Relaxed point defects in LaSb2AsLi6 (R3m)

Each is one defect in a periodic cell, named by the atoms that it adds and removes. Nearby atoms may have rearranged, and its site needn't be the most stable one. Unless it was free, the lattice is the bulk crystal's, which may come from another functional.

La in place of one As atom (As6La8Li42Sb14, charge -2, atomic moments summing to 0.8 μB), loosely relaxed in r2SCAN+rVV10:
70
Lattice="9.0446 7.8329 0 -2.2612 11.7493 0 0 5.2219 10.9949" pbc="T T T"
La 2.286 3.925 0.072
La -0.079 7.768 0.108
La 4.527 7.831 0.096
La 2.266 11.756 0.082
La 6.751 11.919 0.114
La 4.593 15.621 0.111
La 6.777 19.609 0.106
Sb 4.479 5.212 2.082
Sb 2.252 9.133 2.08
Sb 6.774 9.173 2.066
Sb -0.019 13.057 2.105
Sb 6.771 16.999 2.133
Sb 0.004 5.174 2.175
Sb 4.491 13.04 2.16
Li 6.783 14.382 2.821
Li 4.492 18.273 2.821
Li -0.017 2.592 2.946
Li 2.246 6.538 2.865
Li 0.015 10.433 2.855
Li 4.513 10.43 2.887
Li 2.257 14.362 2.906
Li 2.29 3.944 3.732
Li 6.708 11.788 3.75
Li 6.782 19.525 3.651
Li -0.003 7.821 3.757
Li 4.522 7.795 3.761
Li 2.248 11.741 3.784
Li 4.541 15.682 3.763
Li 6.791 9.116 4.832
Li -0.017 5.161 4.92
Li 2.279 9.108 4.85
Li -0.026 13.044 4.86
Li 4.496 13.047 4.92
Li 2.245 16.931 4.851
Li 6.797 16.958 4.867
Sb 0.054 10.438 5.724
Sb 4.491 18.233 5.719
Sb 2.254 6.497 5.762
Sb 4.55 10.408 5.785
Sb 2.223 14.337 5.807
Sb 6.789 14.36 5.787
Sb 6.771 22.077 5.953
Li 6.792 19.427 6.446
Li 4.523 7.741 6.684
Li 0.051 7.906 6.674
Li 2.315 11.71 6.701
Li 6.798 11.769 6.745
Li 4.488 15.644 6.708
Li -0.065 15.663 6.72
Li 4.381 20.862 7.548
Li -0.052 5.511 7.642
Li 2.462 9.089 7.639
Li 0.128 13.053 7.575
Li 2.1 16.821 7.622
Li 4.508 13.044 7.709
Li 6.776 16.85 7.65
Li 0.259 10.329 8.564
Li 4.252 18.151 8.559
Li 6.824 22.643 8.649
Li 2.267 6.552 8.666
Li 4.593 10.459 8.714
Li 2.26 14.322 8.719
Li 6.745 14.394 8.719
As 0.038 7.814 9.321
As 2.387 11.725 9.318
As 4.479 15.645 9.332
As 0.056 15.769 9.342
As 2.188 19.614 9.32
As 6.801 11.864 9.351
La 6.778 19.706 9.544

La in place of one As atom (As6La8Li42Sb14, charge +3, atomic moments summing to 1.2 μB), loosely relaxed in r2SCAN+rVV10:
70
Lattice="9.0446 7.8329 0 -2.2612 11.7493 0 0 5.2219 10.9949" pbc="T T T"
La -2.214 11.668 0.042
La 2.289 11.819 0.046
La 2.174 3.906 0.052
La 4.518 7.837 0.055
La 0.405 8.056 0.115
La 4.09 15.886 0.147
La 6.801 11.26 0.154
Sb 4.595 13.111 1.922
Sb -0.096 5.262 1.968
Sb -0.02 13.045 2.026
Sb 6.76 16.864 1.972
Sb 2.352 9.239 2.141
Sb 4.369 5.275 2.171
Sb 6.785 8.972 2.152
Li 2.246 14.339 2.841
Li 0.004 2.6 2.865
Li 2.165 6.578 2.915
Li -0.028 10.451 2.862
Li 4.591 10.5 2.901
Li 4.509 18.179 2.953
Li 6.768 14.344 3.095
Li 2.298 3.9 3.818
Li 4.494 7.852 3.809
Li 2.215 11.75 3.846
Li 6.795 19.609 3.84
Li -0.014 7.873 3.852
Li 6.82 11.687 3.889
Li 4.461 15.621 3.876
Li -0.014 5.228 4.818
Li 4.539 13.041 4.806
Li -0.017 13.058 4.809
Li 6.764 16.952 4.831
Li 6.787 9.093 4.907
Li 2.255 9.153 4.889
Li 2.244 16.983 4.9
Sb 2.238 6.537 5.734
Sb 4.542 10.448 5.722
Sb 2.267 14.34 5.696
Sb -0.031 10.461 5.762
Sb 6.781 14.359 5.774
Sb 4.549 18.248 5.806
Sb 6.784 22.191 5.755
Li 4.531 7.817 6.632
Li -0.003 15.676 6.633
Li 0.015 7.863 6.672
Li 2.289 11.722 6.657
Li 6.805 11.765 6.686
Li 4.488 15.645 6.69
Li 6.78 19.591 6.698
Li 0.032 5.32 7.499
Li 4.527 13.044 7.527
Li 0.137 13.115 7.505
Li 6.75 16.819 7.544
Li 2.162 16.967 7.549
Li 2.352 9.059 7.556
Li 4.368 20.973 7.593
Li 4.472 10.494 8.542
Li 2.336 14.393 8.531
Li 2.26 6.531 8.596
Li 0.135 10.373 8.57
Li 6.795 14.282 8.566
Li 4.4 18.203 8.605
Li 6.82 22.357 8.559
As 0.018 7.785 9.309
As 2.314 11.771 9.297
As 6.775 11.755 9.304
As 4.544 15.627 9.32
As 0.081 15.718 9.277
As 2.22 19.634 9.273
La 6.817 19.602 10.883

La in place of one As atom (As6La8Li42Sb14, charge +1, atomic moments summing to 0.4 μB), loosely relaxed in r2SCAN+rVV10:
70
Lattice="9.0446 7.8329 0 -2.2612 11.7493 0 0 5.2219 10.9949" pbc="T T T"
La 2.207 3.929 0.045
La 4.538 7.82 0.042
La -2.234 11.663 0.035
La 2.316 11.797 0.036
La 0.349 8.028 0.076
La 6.804 11.357 0.106
La 4.189 15.867 0.068
Sb -0.074 5.238 2.016
Sb -0.019 13.045 2.015
Sb 4.57 13.1 1.965
Sb 6.761 16.874 2.02
Sb 4.406 5.258 2.128
Sb 6.789 8.996 2.125
Sb 2.321 9.232 2.116
Li 2.243 14.352 2.818
Li 0.001 2.588 2.857
Li 2.191 6.577 2.878
Li -0.031 10.461 2.861
Li 4.582 10.486 2.876
Li 4.511 18.195 2.914
Li 6.774 14.339 3.12
Li 2.278 3.922 3.762
Li 4.501 7.843 3.773
Li -0.001 7.876 3.809
Li 2.228 11.755 3.803
Li 4.46 15.639 3.82
Li 6.823 11.676 3.85
Li 6.776 19.593 3.893
Li -0.018 5.222 4.844
Li 4.538 13.045 4.82
Li -0.018 13.06 4.798
Li 6.764 16.943 4.846
Li 6.78 9.095 4.89
Li 2.251 9.155 4.878
Li 2.245 16.98 4.875
Sb 2.24 6.537 5.724
Sb 4.542 10.445 5.719
Sb 2.258 14.344 5.695
Sb -0.032 10.464 5.755
Sb 6.779 14.356 5.799
Sb 4.545 18.256 5.79
Sb 6.779 22.173 5.757
Li 4.528 7.818 6.633
Li -0.008 15.682 6.63
Li 0.01 7.865 6.668
Li 2.287 11.725 6.651
Li 6.808 11.751 6.688
Li 4.486 15.652 6.68
Li 6.77 19.578 6.806
Li 0.103 13.112 7.508
Li 0.019 5.307 7.559
Li 2.328 9.065 7.594
Li 4.54 13.051 7.57
Li 6.727 16.866 7.586
Li 2.195 16.97 7.576
Li 4.423 20.907 7.617
Li 2.319 14.377 8.54
Li 2.266 6.534 8.6
Li 0.088 10.381 8.595
Li 4.486 10.484 8.552
Li 6.781 14.317 8.589
Li 6.803 22.301 8.626
Li 4.452 18.226 8.659
As 0.032 7.779 9.294
As 2.314 11.762 9.28
As 6.773 11.816 9.289
As 4.498 15.618 9.298
As 0.085 15.735 9.271
As 2.192 19.642 9.258
La 6.821 19.578 10.974

La in place of one As atom (As6La8Li42Sb14, charge +5, atomic moments summing to 0.3 μB), loosely relaxed in r2SCAN+rVV10:
70
Lattice="9.0446 7.8329 0 -2.2612 11.7493 0 0 5.2219 10.9949" pbc="T T T"
La 2.16 3.896 0.036
La -2.207 11.653 0.023
La 2.288 11.825 0.032
La 4.528 7.831 0.056
La 0.503 8.128 0.117
La 6.81 11.167 0.139
La 6.788 14.392 0.086
La 3.99 15.925 0.12
Sb -0.08 5.271 1.934
Sb 4.606 13.115 1.889
Sb 6.77 16.87 1.941
Sb -0.018 13.043 2.009
Sb 4.367 5.289 2.184
Sb 6.778 8.962 2.177
Sb 2.374 9.262 2.161
Li 2.235 14.334 2.847
Li 0.011 2.588 2.87
Li 2.177 6.586 2.944
Li -0.021 10.47 2.881
Li 4.598 10.512 2.938
Li 4.503 18.178 2.979
Li 6.783 14.337 3.157
Li 2.298 3.891 3.831
Li 4.499 7.853 3.837
Li -0.001 7.892 3.885
Li 6.834 11.662 3.932
Li 2.211 11.758 3.883
Li 4.452 15.621 3.913
Li 6.797 19.609 3.855
Li -0.005 5.227 4.812
Li 4.539 13.036 4.806
Li -0.018 13.06 4.797
Li 6.764 16.957 4.837
Li 6.791 9.082 4.928
Li 2.264 9.157 4.898
Li 2.236 16.98 4.899
Sb 2.241 6.544 5.731
Sb 4.543 10.447 5.727
Sb 2.267 14.337 5.68
Sb 6.786 22.193 5.742
Sb -0.032 10.466 5.759
Sb 6.777 14.358 5.772
Sb 4.549 18.238 5.802
Li 4.538 7.821 6.625
Li 0 15.679 6.625
Li 0.01 7.861 6.667
Li 2.287 11.724 6.663
Li 6.803 11.763 6.685
Li 4.484 15.642 6.693
Li 6.769 19.599 6.707
Li 0.029 5.314 7.461
Li 2.364 9.033 7.528
Li 4.528 13.046 7.497
Li 0.15 13.133 7.474
Li 6.751 16.8 7.543
Li 2.159 16.982 7.516
Li 4.353 20.989 7.597
Li 0.154 10.356 8.516
Li 4.445 10.499 8.517
Li 6.799 14.266 8.541
Li 2.342 14.407 8.5
Li 6.801 22.363 8.511
Li 2.249 6.521 8.575
Li 4.397 18.202 8.564
As 0.005 7.805 9.301
As 6.767 11.731 9.294
As 2.28 11.776 9.303
As 4.556 15.629 9.321
As 0.06 15.698 9.284
As 2.225 19.613 9.262

La in place of one As atom (As6La8Li42Sb14, charge -1, atomic moments summing to 0.4 μB), loosely relaxed in r2SCAN+rVV10:
70
Lattice="9.0446 7.8329 0 -2.2612 11.7493 0 0 5.2219 10.9949" pbc="T T T"
La 2.267 3.931 0.09
La -0.139 7.754 0.087
La 4.521 7.83 0.121
La 9.037 7.866 0.085
La 2.273 11.747 0.132
La 6.76 11.885 0.106
La 4.616 15.62 0.096
Sb -0.007 5.192 2.143
Sb 4.533 5.199 2.088
Sb 2.214 9.108 2.051
Sb 6.78 9.176 2.071
Sb 4.488 13.045 2.137
Sb -0.024 13.053 2.115
Sb 6.763 17 2.122
Li -0.016 2.616 2.949
Li 2.257 6.521 2.853
Li 0.013 10.429 2.891
Li 4.493 10.428 2.871
Li 2.255 14.354 2.908
Li 6.78 14.372 2.852
Li 4.498 18.286 2.88
Li 6.788 19.563 3.546
Li -0.001 7.793 3.745
Li 6.702 11.78 3.747
Li 2.304 3.951 3.756
Li 4.486 7.826 3.79
Li 2.262 11.757 3.816
Li 4.552 15.641 3.751
Li 2.262 9.112 4.847
Li 6.795 9.126 4.845
Li -0.012 5.175 4.905
Li -0.022 13.051 4.863
Li 4.504 13.05 4.918
Li 2.285 16.945 4.871
Li 6.807 16.972 4.854
Sb 2.276 6.503 5.758
Sb 0.064 10.438 5.776
Sb 4.538 10.411 5.779
Sb 2.232 14.345 5.809
Sb 6.796 14.376 5.784
Sb 4.549 18.266 5.86
Sb 6.767 22.111 5.961
Li 6.853 19.49 6.267
Li 4.531 7.752 6.716
Li 0.071 7.884 6.68
Li 2.32 11.72 6.73
Li 6.784 11.802 6.733
Li 4.491 15.637 6.723
Li -0.069 15.676 6.713
Li -0.039 5.465 7.636
Li 2.457 9.078 7.63
Li 0.144 13.113 7.567
Li 2.075 16.777 7.61
Li 6.796 16.8 7.575
Li 4.335 20.983 7.55
Li 4.51 13.06 7.719
Li 0.292 10.303 8.591
Li 4.169 18.08 8.626
Li 2.287 6.542 8.672
Li 4.553 10.477 8.727
Li 2.262 14.317 8.737
Li 6.753 14.382 8.713
Li 6.81 22.604 8.681
As 0.049 7.816 9.325
As 4.478 15.629 9.346
As 0.056 15.749 9.343
As 2.218 19.625 9.347
La 6.727 19.608 9.314
As 2.349 11.732 9.353
As 6.785 11.856 9.352

La in place of one Sb atom (As7La8Li42Sb13, charge +2, atomic moments summing to 1 μB), relaxed in r2SCAN+rVV10:
70
Lattice="9.0446 7.8329 0 -2.2612 11.7493 0 0 5.2219 10.9949" pbc="T T T"
La 2.295 3.862 0.114
La 0.049 7.845 0.085
La -2.225 11.73 0.06
La 2.251 11.762 0.099
La 4.573 15.636 0.09
La 5.627 9.824 1.57
Sb 6.802 16.987 2.048
Sb 4.565 5.109 2.104
Sb 0.045 5.249 2.081
Sb 2.4 9.082 2.062
Sb 4.634 12.946 2.056
Sb -0.038 13.017 2.093
Li 0.061 10.371 2.799
Li 4.504 18.35 2.837
Li -0.073 2.605 2.862
Li 2.317 6.476 2.889
Li 2.318 14.286 2.886
Li 6.821 14.392 2.882
Li 3.804 10.86 3.457
Li 2.286 3.887 3.77
Li 0.038 7.797 3.814
Li 4.559 15.738 3.839
Li 6.891 19.474 3.757
Li 4.448 7.692 3.969
Li 6.839 11.921 4.019
Li 1.753 11.986 4.046
Li 6.809 16.934 4.804
Li 0.064 5.238 4.854
Li 6.845 9.048 4.855
Li 2.266 9.121 4.897
Li -0.159 13.144 4.915
Li 4.519 13.082 4.88
Li 2.278 16.885 4.873
Sb 0.01 10.449 5.706
Sb 6.737 22.227 5.742
Sb 2.313 6.515 5.769
Sb 4.632 10.378 5.832
Sb 2.255 14.307 5.798
Sb 6.808 14.355 5.788
Sb 4.544 18.209 5.754
Li 6.794 19.581 6.635
Li 0.063 7.842 6.658
Li 2.311 11.69 6.686
Li -0.011 15.652 6.685
Li 4.599 7.786 6.754
Li 6.845 11.763 6.766
Li 4.54 15.621 6.776
Li 6.852 16.92 7.439
Li 0.023 5.3 7.555
Li 2.317 9.063 7.636
Li 0.02 13.041 7.591
Li 4.589 12.962 7.56
Li 2.185 16.967 7.571
Li 4.598 20.902 7.597
Li 0.084 10.429 8.512
Li 2.307 6.512 8.635
Li 4.59 10.338 8.624
Li 2.323 14.333 8.644
Li 4.558 18.248 8.61
Li 6.84 22.24 8.602
Li 6.823 14.343 8.716
As 0.096 7.834 9.291
As 2.282 11.661 9.281
As 6.885 19.688 9.259
As 6.838 11.702 9.355
As 0.061 15.679 9.351
As 2.328 19.544 9.36
As 4.647 15.599 9.53
La 4.439 12.727 10.942
La 7.022 17.253 10.86

La in place of one Sb atom (As7La8Li42Sb13, charge +4), loosely relaxed in r2SCAN+rVV10:
70
Lattice="9.0446 7.8329 0 -2.2612 11.7493 0 0 5.2219 10.9949" pbc="T T T"
La 2.255 3.923 0.121
La 4.527 7.842 0.129
La 0.173 7.922 0.071
La 6.786 11.52 0.076
La 2.268 11.742 0.097
La 4.359 15.776 0.073
La 6.767 19.555 0.106
Li 6.774 14.345 1.003
Sb 4.438 5.238 2.132
Sb 6.797 9.046 2.139
Sb 2.292 9.176 2.133
Sb -0.01 13.04 2.084
Sb 4.594 13.063 2.099
Sb 6.775 16.844 2.147
Sb -0.132 5.282 2.18
Li 0.049 2.643 2.85
Li -0.077 10.434 2.844
Li 2.274 14.299 2.832
Li 2.237 6.518 2.938
Li 4.536 10.446 2.925
Li 4.525 18.252 2.95
Li 2.02 11.634 3.714
Li 4.517 7.842 3.762
Li 0.178 15.527 3.806
Li 6.832 19.807 3.792
Li 0.412 8.085 3.902
Li 6.866 11.207 3.906
Li 4.015 15.912 3.922
La 6.693 14.354 4.009
Li 4.145 12.789 4.832
Li 0.307 5.042 4.91
Li 0.032 13.034 4.905
Li 6.774 17.352 4.886
Li 6.814 8.923 4.961
Li 2.417 9.23 4.964
Li 2.1 17.074 4.956
Sb 2.194 6.594 5.848
Sb 0.003 10.413 5.818
Sb 4.681 10.442 5.835
Sb 2.309 14.395 5.778
Sb 6.789 22.175 5.818
Sb 4.481 18.134 5.866
Li 2.271 11.708 6.728
Li 0.052 15.658 6.732
Li -0.13 7.779 6.784
Li 4.504 7.839 6.781
Li 6.853 11.843 6.78
Li 4.593 15.58 6.796
Li 6.766 19.594 6.785
Li 2.334 16.958 7.646
Li 0.156 5.16 7.673
Li 2.126 9.063 7.698
Li 4.468 12.949 7.696
Li 0.02 13.03 7.678
Li 6.738 17.067 7.698
Li 4.497 20.977 7.665
Li 6.805 14.331 8.592
Li 2.298 14.375 8.641
Li 2.292 6.521 8.705
Li -0.013 10.446 8.722
Li 4.475 10.422 8.658
Li 4.532 18.305 8.745
Li 6.795 22.161 8.706
As 0.027 7.814 9.392
As 2.279 11.763 9.362
As 6.771 11.778 9.37
As 4.563 15.642 9.384
As 0.029 15.681 9.376
As 2.252 19.598 9.412
As 6.812 19.584 9.441

La in place of one Sb atom (As7La8Li42Sb13, charge +6), relaxed in r2SCAN+rVV10:
70
Lattice="9.0446 7.8329 0 -2.2612 11.7493 0 0 5.2219 10.9949" pbc="T T T"
La 0.19 7.932 0.048
La 2.249 3.92 0.118
La 4.498 7.819 0.144
La 6.805 11.553 0.094
La -2.232 11.707 0.13
La 2.278 11.744 0.11
La 4.354 15.779 0.072
Li 6.796 14.358 0.979
Sb 4.453 5.229 2.123
Sb 6.795 9.049 2.113
Sb 2.288 9.184 2.118
Sb -0.009 13.034 2.072
Sb 4.641 13.084 2.13
Sb -0.113 5.293 2.169
Sb 6.761 16.814 2.168
Li 0.049 2.659 2.805
Li -0.086 10.438 2.832
Li 2.3 14.281 2.8
Li 2.253 6.528 2.935
Li 4.534 10.443 2.91
Li 4.519 18.262 2.937
Li 4.524 7.843 3.728
Li 1.994 11.622 3.703
Li 0.247 15.474 3.734
Li 6.823 19.875 3.751
Li 0.421 8.114 3.861
Li 6.852 11.203 3.865
Li 4.034 15.898 3.89
La 6.757 14.357 4.012
Li 0.427 4.973 4.806
Li 4.109 12.766 4.77
Li 6.721 17.454 4.807
Li 6.796 8.935 4.948
Li 0.01 13.032 4.898
Li 2.4 9.231 4.954
Li 2.08 17.062 4.957
Sb -0.045 10.387 5.793
Sb 4.653 10.465 5.83
Sb 2.312 14.356 5.751
Sb 6.771 22.191 5.782
Sb 2.147 6.601 5.853
Sb 4.467 18.16 5.875
Li 4.493 7.839 6.747
Li 2.233 11.703 6.709
Li 0.065 15.63 6.713
Li 4.371 15.688 6.85
Li 6.765 19.622 6.771
Li 0.083 7.932 6.898
Li 6.857 11.575 6.863
Li 2.312 9.17 7.744
Li 4.361 12.904 7.75
Li 0.008 13.021 7.697
Li 2.191 17.046 7.716
Li 4.476 20.769 7.706
Li 0.243 5.095 7.751
Li 6.69 17.189 7.757
Li 2.279 14.388 8.627
Li 2.267 6.561 8.733
Li 0 10.438 8.718
Li 4.535 10.431 8.675
Li 6.781 22.132 8.703
Li 4.502 18.265 8.774
Li 6.807 14.32 8.854
As 2.289 11.75 9.346
As 0.01 7.794 9.407
As 6.795 11.788 9.358
As 4.576 15.629 9.355
As 0.04 15.688 9.354
As 2.256 19.601 9.38
As 6.8 19.579 9.437

La in place of one Sb atom (As7La8Li42Sb13, charge -2), loosely relaxed in r2SCAN+rVV10:
70
Lattice="9.0446 7.8329 0 -2.2612 11.7493 0 0 5.2219 10.9949" pbc="T T T"
La 2.232 3.891 0.104
La 0.011 7.816 0.13
La 8.822 8.033 0.136
La 4.73 8.056 0.137
La 2.288 11.698 0.113
La 4.54 15.641 0.104
La 6.801 9.728 1.587
Sb -0.124 5.032 2.069
Sb 4.533 5.171 2.084
Sb 2.226 9.116 2.118
Sb 4.619 12.813 2.079
Sb 0.006 13.028 2.085
Sb 6.749 16.961 2.057
Li 2.217 6.452 2.826
Li -0.047 10.431 2.824
Li 2.331 14.286 2.834
Li 6.773 14.332 2.838
Li 4.504 18.338 2.83
Li 0.227 2.589 3.223
Li 4.297 10.382 3.246
Li 4.554 15.714 3.746
Li 4.492 7.711 3.819
Li -0.008 7.837 3.77
Li 2.101 11.766 3.828
Li 0.186 15.666 3.832
Li 6.739 19.506 3.763
Li 6.806 11.872 4.057
Li 6.781 16.946 4.782
Li 0.061 5.211 4.865
Li 2.265 9.142 4.907
Li 6.768 9.145 4.89
Li 4.484 13.027 4.881
Li -0.058 13.063 4.891
Li 2.313 16.937 4.871
Sb 2.316 6.516 5.728
Sb -0.019 10.443 5.727
Sb 6.803 14.353 5.743
Sb 4.548 18.265 5.72
Sb 2.235 14.333 5.751
Sb 4.517 10.446 5.932
Sb 6.783 22.234 5.896
Li 0.07 7.83 6.621
Li 4.512 15.635 6.624
Li 4.58 7.805 6.733
Li 0.016 15.701 6.742
Li 6.768 19.595 6.69
Li 2.215 11.751 6.766
Li 6.781 11.796 6.802
Li 6.809 16.906 7.39
Li 0.018 5.265 7.692
Li 2.316 9.099 7.679
Li 4.453 13.033 7.72
Li -0.106 13.167 7.675
Li 2.306 16.871 7.672
Li 4.537 21.009 7.692
Li 0.041 10.48 8.579
Li 4.511 18.296 8.558
Li 2.292 6.497 8.67
Li 2.245 14.322 8.691
Li 6.767 14.359 8.671
Li 4.518 10.477 8.774
Li 6.791 22.297 8.755
As 0.099 7.876 9.174
As 4.422 15.712 9.177
As 6.804 19.705 9.285
As 6.795 11.73 9.361
As 2.29 11.761 9.411
As 0.033 15.679 9.372
As 2.283 19.581 9.362
La 6.799 17.005 10.707

La in place of one Sb atom (As7La8Li42Sb13, charge -4), loosely relaxed in r2SCAN+rVV10:
70
Lattice="9.0446 7.8329 0 -2.2612 11.7493 0 0 5.2219 10.9949" pbc="T T T"
La 6.625 11.839 0.044
La 2.201 3.914 0.131
La 2.216 11.742 0.132
La 4.514 15.618 0.119
La -0.011 7.84 0.16
La 4.854 8.029 0.169
La 7.238 9.369 1.364
Sb -0.041 5.165 2.114
Sb 4.505 5.22 2.095
Sb 2.259 9.16 2.109
Sb -0.156 13.03 2.094
Sb 6.764 16.862 2.14
Sb 4.405 13.086 2.173
Li 2.254 6.56 2.813
Li -0.005 10.424 2.847
Li 4.569 10.44 2.836
Li 4.54 18.284 2.836
Li 6.765 14.338 2.899
Li 2.153 14.362 2.851
Li 0.148 2.737 3.285
Li 4.55 7.842 3.737
Li 6.703 11.822 3.726
Li 4.455 15.665 3.712
Li 6.788 19.461 3.694
Li 0.004 7.839 3.8
Li 2.29 11.713 3.776
Li 2.365 4.049 3.853
Li 6.811 9.169 4.767
Li -0.019 5.217 4.881
Li 2.261 9.137 4.869
Li -0.032 13.055 4.877
Li 4.481 13.056 4.929
Li 6.749 16.929 4.884
Li 2.293 16.995 4.887
Sb 2.256 6.53 5.752
Sb -0.006 10.431 5.773
Sb 4.505 10.432 5.785
Sb 6.779 14.343 5.812
Sb 2.234 14.372 5.777
Sb 4.537 18.298 5.761
Sb 6.8 22.225 5.895
Li 0.02 7.837 6.734
Li 4.538 7.817 6.707
Li 6.749 11.731 6.664
Li 2.261 11.77 6.74
Li 0.01 15.698 6.724
Li 4.519 15.671 6.688
Li 6.793 19.605 6.69
Li -0.095 5.18 7.61
Li 6.786 16.998 7.645
Li 4.516 20.954 7.629
Li 2.295 9.177 7.685
Li 0.001 13.126 7.713
Li 2.264 16.868 7.726
Li 4.555 13.007 7.766
Li 4.485 18.3 8.624
Li 2.226 6.52 8.665
Li 4.508 10.447 8.722
Li -0.004 10.452 8.685
Li 6.784 22.183 8.67
Li 2.308 14.303 8.754
Li 6.814 14.404 8.809
As 6.778 11.654 9.226
As 0.044 7.878 9.316
As 0.096 15.619 9.293
As 4.423 15.766 9.272
As 2.248 19.598 9.336
As 6.799 19.656 9.276
As 2.279 11.753 9.368
La 6.765 24.59 10.977

La in place of one Sb atom (As7La8Li42Sb13, charge +3, atomic moments summing to 1.2 μB), loosely relaxed in r2SCAN+rVV10:
70
Lattice="9.0446 7.8329 0 -2.2612 11.7493 0 0 5.2219 10.9949" pbc="T T T"
La -2.198 11.712 0.016
La 2.286 3.861 0.089
La 0.059 7.831 0.072
La 2.266 11.773 0.088
La 4.574 15.653 0.094
La 5.601 9.835 1.59
Sb 2.414 9.057 2.038
Sb 4.644 12.951 2.037
Sb 6.809 17 2.044
Sb 4.568 5.13 2.088
Sb 0.036 5.235 2.08
Sb -0.042 13.026 2.099
Li 0.09 10.366 2.8
Li -0.047 2.62 2.901
Li 2.314 6.467 2.887
Li 2.329 14.296 2.878
Li 6.821 14.398 2.882
Li 4.515 18.293 2.876
Li 3.705 10.909 3.434
Li 2.303 3.9 3.774
Li 0.038 7.79 3.822
Li 6.971 19.439 3.823
Li 4.568 15.705 3.868
Li 4.411 7.699 4.043
Li 6.826 11.935 4.031
Li 1.704 12.036 4.092
Li 6.812 16.924 4.81
Li 0.061 5.239 4.851
Li 2.251 9.122 4.887
Li 6.864 9.059 4.908
Li 4.518 13.078 4.866
Li -0.166 13.172 4.934
Li 2.281 16.889 4.863
Sb 0.01 10.451 5.711
Sb 4.548 18.219 5.742
Sb 2.311 6.514 5.767
Sb 4.638 10.368 5.77
Sb 2.264 14.316 5.79
Sb 6.801 14.355 5.784
Sb 6.736 22.231 5.753
Li 6.8 19.58 6.65
Li 0.055 7.834 6.66
Li 2.326 11.686 6.677
Li -0.008 15.649 6.684
Li 4.598 7.793 6.762
Li 6.833 11.759 6.758
Li 4.543 15.633 6.773
Li 0.014 5.284 7.54
Li 4.592 12.992 7.529
Li 6.862 16.918 7.45
Li 2.302 9.053 7.621
Li 0.044 13.026 7.59
Li 2.167 16.976 7.557
Li 4.606 20.903 7.62
Li 0.081 10.425 8.519
Li 2.3 6.511 8.624
Li 4.588 10.337 8.593
Li 2.322 14.343 8.635
Li 4.559 18.246 8.611
Li 6.848 22.227 8.596
Li 6.824 14.341 8.704
As 0.086 7.829 9.302
As 2.285 11.663 9.267
As 6.846 11.696 9.349
As 6.885 19.667 9.265
As 0.059 15.676 9.351
As 2.329 19.544 9.358
As 4.65 15.597 9.54
La 4.429 12.727 10.907
La 6.997 17.233 10.86

La in place of one Sb atom (As7La8Li42Sb13, charge +1, atomic moments summing to 0.5 μB), loosely relaxed in r2SCAN+rVV10:
70
Lattice="9.0446 7.8329 0 -2.2612 11.7493 0 0 5.2219 10.9949" pbc="T T T"
La 2.299 3.893 0.118
La 0.049 7.817 0.096
La -2.255 11.744 0.056
La 2.253 11.753 0.119
La 4.576 15.635 0.103
La 5.619 9.826 1.422
Sb 4.566 5.092 2.126
Sb 0.071 5.275 2.108
Sb 2.399 9.1 2.075
Sb 4.624 12.939 2.062
Sb -0.046 13.019 2.097
Sb 6.791 17.001 2.051
Li -0.116 2.614 2.806
Li 0.038 10.377 2.81
Li 4.473 18.378 2.797
Li 2.331 6.491 2.89
Li 2.306 14.277 2.892
Li 6.818 14.406 2.885
Li 3.902 10.803 3.468
Li 2.253 3.885 3.766
Li 0.055 7.8 3.81
Li 4.546 15.749 3.832
Li 6.859 19.51 3.764
Li 4.47 7.689 3.936
Li 6.876 11.904 3.885
Li 1.814 11.941 3.998
Li 6.82 9.095 4.804
Li 6.807 16.944 4.816
Li 0.057 5.235 4.867
Li 2.272 9.117 4.908
Li -0.127 13.128 4.912
Li 4.537 13.071 4.881
Li 2.274 16.888 4.882
Sb 0.01 10.449 5.72
Sb 4.542 18.234 5.744
Sb 6.747 22.215 5.738
Sb 2.312 6.508 5.782
Sb 2.266 14.308 5.795
Sb 6.813 14.36 5.788
Sb 4.611 10.385 5.878
Li 6.792 19.582 6.644
Li 0.06 7.84 6.675
Li 2.302 11.701 6.692
Li 6.847 11.764 6.734
Li 0 15.642 6.693
Li 4.59 7.789 6.758
Li 4.541 15.631 6.77
Li 6.838 16.928 7.484
Li 0.041 5.281 7.573
Li 0.016 13.024 7.607
Li 4.584 12.977 7.567
Li 2.198 16.957 7.599
Li 4.602 20.91 7.579
Li 2.309 9.086 7.652
Li 0.067 10.418 8.548
Li 2.307 6.516 8.646
Li 4.593 10.344 8.647
Li 2.315 14.322 8.649
Li 4.572 18.255 8.617
Li 6.846 22.226 8.615
Li 6.82 14.341 8.71
As 0.104 7.832 9.306
As 2.266 11.659 9.283
As 6.847 11.684 9.344
As 6.879 19.67 9.275
As 0.053 15.684 9.359
As 2.326 19.54 9.366
As 4.622 15.606 9.484
La 7.004 17.194 10.912
La 4.464 12.742 10.951
